Relaxed structures from a DFT study of one Y atom on free-standing monolayer 1T-PtSe2 with one Pt vacancy

They can include metastable forms and reference structures, such as a clean host or a free molecule. Learned potentials proposed many of the starting structures, and made any amorphous part.

A slab (Pt15Se32Y, net moment 1 μB), relaxed in r2SCAN+rVV10:
48
Lattice="14.737 0 0 -7.3685 12.7626 0 0 0 17" pbc="T T F"
Se 0.469 0.117 6.311
Se 2.296 1.182 7.314
Se 12.589 1.069 7.484
Se -0.022 4.18 7.607
Se 5.545 0.973 7.677
Se 9.232 0.96 7.725
Se 3.72 4.221 7.652
Se 7.371 4.191 7.713
Se 11.012 4.196 7.675
Se -1.865 7.37 7.689
Se 1.851 7.378 7.693
Se -3.787 10.515 7.731
Se -0.004 10.545 7.704
Se 9.157 7.437 7.787
Se 5.568 7.456 7.802
Se 3.77 10.529 7.79
Pt 1.837 3.11 8.901
Pt 12.877 3.097 8.938
Pt 5.523 3.113 9.01
Pt 9.209 3.107 9.032
Pt -0.011 6.293 8.984
Pt 3.68 6.312 9.037
Pt 11.044 6.303 9.035
Pt -1.878 9.484 9.022
Pt 1.855 9.485 9.042
Y 7.277 12.382 9.024
Pt -3.691 12.664 8.994
Pt -0.002 12.67 9.035
Pt 7.364 6.304 9.096
Pt 3.687 12.659 9.096
Pt 5.551 9.476 9.218
Pt 9.168 9.474 9.176
Se 0.009 2.122 10.33
Se 3.651 2.052 10.288
Se 11.07 2.064 10.348
Se -1.825 5.184 10.3
Se 1.81 5.181 10.286
Se -0.015 8.402 10.347
Se -1.869 11.618 10.339
Se 7.356 2.044 10.351
Se 5.504 5.218 10.37
Se 9.22 5.22 10.376
Se -3.606 8.376 10.411
Se 3.562 8.357 10.447
Se 1.807 11.604 10.384
Se 7.37 8.411 10.474
Se -5.322 11.532 10.58
Se 5.271 11.484 10.689

A slab (Pt15Se32Y, net moment 1 μB), relaxed in r2SCAN+rVV10:
48
Lattice="14.737 0 0 -7.3685 12.7626 0 0 0 17" pbc="T T F"
Y 7.373 10.153 6.974
Se 1.903 1.073 7.14
Se 12.843 1.072 7.14
Se 11.043 4.202 7.15
Se 0.004 10.636 7.139
Se 5.507 1.031 7.194
Se 9.237 1.031 7.194
Se 0.004 4.239 7.183
Se 3.701 4.202 7.15
Se 7.372 4.232 7.2
Se -1.825 7.411 7.183
Se 1.833 7.411 7.183
Se 5.562 7.475 7.206
Se 9.182 7.475 7.205
Se -3.738 10.596 7.204
Se 3.745 10.596 7.204
Se 7.372 12.617 8.443
Pt -1.833 3.179 8.516
Pt 1.84 3.179 8.516
Pt 5.528 3.161 8.518
Pt 9.216 3.161 8.518
Pt -3.653 6.338 8.503
Pt 3.66 6.338 8.503
Pt 0.004 6.356 8.529
Pt 7.372 6.357 8.539
Pt -1.825 9.533 8.499
Pt 1.832 9.533 8.499
Pt -3.693 12.734 8.527
Pt 0.004 12.734 8.51
Pt 3.701 12.734 8.526
Pt -5.469 9.518 8.643
Pt 5.476 9.519 8.642
Se 3.682 2.102 9.844
Se 7.372 2.097 9.848
Se 11.063 2.102 9.844
Se -1.858 5.293 9.82
Se 1.866 5.293 9.82
Se 5.52 5.293 9.837
Se 9.224 5.293 9.837
Se 0.004 8.501 9.821
Se -1.854 11.661 9.823
Se 1.862 11.661 9.823
Se 7.372 8.488 9.907
Se -5.436 11.603 9.939
Se 5.442 11.603 9.939
Se 0.004 2.446 10.016
Se -3.381 8.312 10.026
Se 3.389 8.312 10.026

A slab (Pt15Se32Y, net moment 1 μB), relaxed in r2SCAN+rVV10:
48
Lattice="14.737 0 0 -7.3685 12.7626 0 0 0 17" pbc="T T F"
Se 2.067 1.176 6.973
Se 12.668 1.176 6.976
Se 7.368 10.377 6.966
Se 5.53 1.065 7.163
Se 9.203 1.066 7.164
Se -0.003 4.243 7.183
Se 3.669 4.252 7.171
Se 7.366 4.266 7.153
Se 11.063 4.253 7.171
Se -1.836 7.44 7.187
Se 1.834 7.441 7.187
Se 5.518 7.457 7.164
Se 9.215 7.455 7.163
Se -3.671 10.637 7.179
Se -0.001 10.629 7.19
Se 3.669 10.639 7.18
Y 0.001 0.001 8.5
Pt 3.714 0.001 8.499
Pt 7.367 0.001 8.5
Pt 11.019 0.002 8.501
Pt 1.84 3.178 8.508
Pt 5.526 3.197 8.485
Pt 9.206 3.197 8.485
Pt 12.891 3.18 8.509
Pt -3.686 6.383 8.5
Pt -0.001 6.37 8.516
Pt 3.682 6.383 8.501
Pt 7.366 6.395 8.485
Pt -5.526 9.585 8.492
Pt -1.84 9.568 8.516
Pt 1.839 9.568 8.516
Pt 5.525 9.588 8.493
Se 3.696 2.126 9.82
Se 7.366 2.136 9.811
Se 11.036 2.128 9.822
Se -1.85 5.31 9.838
Se 1.846 5.308 9.837
Se 5.531 5.324 9.814
Se 9.201 5.325 9.814
Se -3.698 8.512 9.83
Se -0.001 8.499 9.848
Se 3.696 8.513 9.83
Se 7.368 8.522 9.818
Se -1.838 11.7 9.837
Se 1.834 11.7 9.838
Se -0.003 2.387 10.034
Se -5.303 11.588 10.026
Se 5.299 11.59 10.026

A slab (Pt15Se32Y, net moment 1 μB), relaxed in r2SCAN+rVV10:
48
Lattice="14.737 0 0 -7.3685 12.7626 0 0 0 17" pbc="T T F"
Se 7.299 12.687 6.524
Se 5.732 7.008 6.819
Se 2.043 1.143 6.915
Se 3.438 10.956 6.914
Se 12.618 1.17 6.99
Se 3.7 4.12 6.998
Se 1.839 7.421 6.99
Se 5.48 1.02 7.061
Se 9.216 1.082 7.124
Se 0.001 4.213 7.06
Se 7.411 4.171 7.13
Se 11.036 4.222 7.137
Se -1.828 7.397 7.121
Se -3.717 10.538 7.122
Se -0.062 10.62 7.067
Se 9.268 7.383 7.161
Pt 4.989 9.214 7.236
Pt 3.724 6.308 8.266
Pt 1.832 9.585 8.322
Pt -1.808 3.147 8.431
Pt 1.831 3.127 8.374
Pt 5.52 3.127 8.409
Pt 0.038 6.341 8.395
Pt -1.83 9.523 8.445
Pt -3.741 12.699 8.394
Pt -0.036 12.729 8.411
Pt 11.005 0.04 8.55
Pt 9.226 3.166 8.509
Pt -3.625 6.328 8.502
Pt 7.431 6.287 8.452
Pt -5.402 9.426 8.521
Y 6.726 10.884 8.762
Se 3.916 8.596 9.295
Se 3.656 2.069 9.723
Se 1.906 5.28 9.661
Se 5.504 5.269 9.695
Se 0.081 8.463 9.721
Se -1.885 11.678 9.722
Se 1.782 11.664 9.743
Se 7.346 2.08 9.774
Se -1.741 5.238 9.774
Se 9.252 5.292 9.842
Se 11.095 2.161 9.861
Se 0.024 2.281 9.854
Se -3.464 8.362 9.916
Se 7.556 8.361 9.881
Se -5.411 11.527 9.86
Se 4.914 11.783 10.476

A slab (Pt15Se32Y, net moment 1 μB), relaxed in r2SCAN+rVV10:
48
Lattice="14.737 0 0 -7.3685 12.7626 0 0 0 17" pbc="T T F"
Se 5.673 6.899 6.845
Se 3.282 10.971 6.78
Pt 4.688 9.065 6.873
Se 1.81 7.389 7.072
Se 5.458 1.005 7.233
Se 1.905 1.09 7.222
Se 9.192 1.089 7.208
Se 12.859 1.151 7.208
Se 3.659 4.09 7.172
Se 7.4 4.189 7.241
Se -0.117 10.631 7.172
Se 0.009 4.227 7.257
Se 11.066 4.223 7.284
Se -1.844 7.411 7.265
Se 9.271 7.423 7.325
Se -3.753 10.564 7.312
Pt 1.815 9.601 8.344
Pt 3.724 6.286 8.362
Pt 11.028 0.029 8.499
Pt 5.521 3.128 8.545
Pt 0.037 6.369 8.537
Y 6.512 9.974 8.506
Pt -0.028 12.737 8.528
Se 7.346 12.701 8.514
Pt -1.816 3.196 8.625
Pt 1.841 3.172 8.606
Pt 9.226 3.159 8.609
Pt -3.632 6.335 8.646
Pt 7.426 6.293 8.583
Pt -1.837 9.528 8.602
Pt -3.715 12.712 8.602
Pt -5.402 9.449 8.738
Se 3.879 8.584 9.363
Se 5.499 5.28 9.807
Se 1.915 5.362 9.835
Se 0.112 8.5 9.832
Se 1.858 11.651 9.766
Se 3.691 2.093 9.915
Se 7.363 2.081 9.892
Se 11.071 2.086 9.927
Se -1.763 5.305 9.95
Se -1.854 11.672 9.897
Se 9.239 5.266 9.955
Se -5.447 11.555 10.03
Se 0.014 2.384 10.086
Se -3.429 8.346 10.106
Se 5.336 11.835 10.125
Se 7.689 8.22 10.22

A slab (Pt15Se32Y, net moment 1 μB), relaxed in r2SCAN+rVV10:
48
Lattice="14.737 0 0 -7.3685 12.7626 0 0 0 17" pbc="T T F"
Se 1.813 0.469 6.845
Se 7.946 11.079 6.803
Se 5.524 1.05 7.129
Se 12.691 1.176 7.079
Se 3.624 4.174 7.139
Se 7.364 4.259 7.143
Se 9.213 7.479 7.119
Se 9.237 1.052 7.203
Se -0.015 4.231 7.233
Se 11.069 4.24 7.196
Se -1.813 7.45 7.231
Se 1.816 7.453 7.177
Se 5.543 7.531 7.153
Se -3.541 10.576 7.164
Se 0.014 10.608 7.237
Se 3.687 10.642 7.251
Pt 3.682 6.367 8.441
Pt -5.46 9.63 8.427
Pt -3.668 12.697 8.447
Pt 5.512 3.176 8.461
Pt 9.195 3.201 8.501
Pt 7.373 6.412 8.456
Pt 11.044 6.393 8.493
Pt -0.001 12.761 8.506
Pt 11.021 0 8.589
Pt 1.814 3.207 8.577
Pt 12.871 3.213 8.58
Pt 0.009 6.377 8.552
Pt -1.811 9.553 8.583
Pt 1.842 9.551 8.564
Pt 5.476 9.564 8.594
Y 14.49 0.111 8.884
Se 3.662 2.078 9.77
Se 7.346 2.139 9.805
Se 5.528 5.32 9.762
Se 9.188 5.34 9.798
Se 1.886 5.375 9.839
Se -3.741 8.499 9.832
Se 7.407 8.57 9.752
Se -1.844 11.742 9.848
Se 11.009 2.152 9.887
Se -1.868 5.347 9.868
Se 3.6 8.39 9.879
Se 0.03 8.475 9.927
Se 1.809 11.694 9.878
Se -5.276 11.57 10.01
Se 0.017 2.531 10.177
Se 5.17 11.462 10.197
